Relaxed crystal structures

Ca3(PO4)2 (R-3), relaxed in r2SCAN:
{"group": "R-3", "cell": {"a": 5.244, "c": 18.65}, "sites": [["Ca", "3a", 0, 0, 0], ["Ca", "6c", 0, 0, 0.2033], ["P", "6c", 0, 0, 0.4052], ["O", "6c", 0, 0, 0.3235], ["O", "18f", 0.1792, 0.8593, 0.567]]}

SrCa2(PO4)2 (R-3m), relaxed in r2SCAN:
{"group": "R-3m", "cell": {"a": 5.281, "c": 19.035}, "sites": [["Sr", "3a", 0, 0, 0], ["Ca", "6c", 0, 0, 0.2051], ["P", "6c", 0, 0, 0.408], ["O", "6c", 0, 0, 0.3272], ["O", "18h", 0.1587, 0.8413, 0.5643]]}

BaCa2(AsO4)2 (R-3), relaxed in r2SCAN:
{"group": "R-3", "cell": {"a": 5.529, "c": 19.916}, "sites": [["Ba", "3a", 0, 0, 0], ["Ca", "6c", 0, 0, 0.2009], ["As", "6c", 0, 0, 0.4111], ["O", "6c", 0, 0, 0.3266], ["O", "18f", 0.0118, 0.4243, 0.227]]}

Ca2Si3O8 (C2/m), relaxed in r2SCAN:
{"group": "C2/m", "cell": {"a": 10.995, "b": 5.586, "c": 4.666, "beta": 109.7}, "sites": [["Ca", "4i", 0.2759, 0, 0.8324], ["Si", "2a", 0, 0, 0], ["Si", "4h", 0, 0.2656, 0.5], ["O", "4i", 0.0936, 0, 0.3966], ["O", "4i", 0.3997, 0, 0.5359], ["O", "8j", 0.091, 0.2199, 0.8838]]}
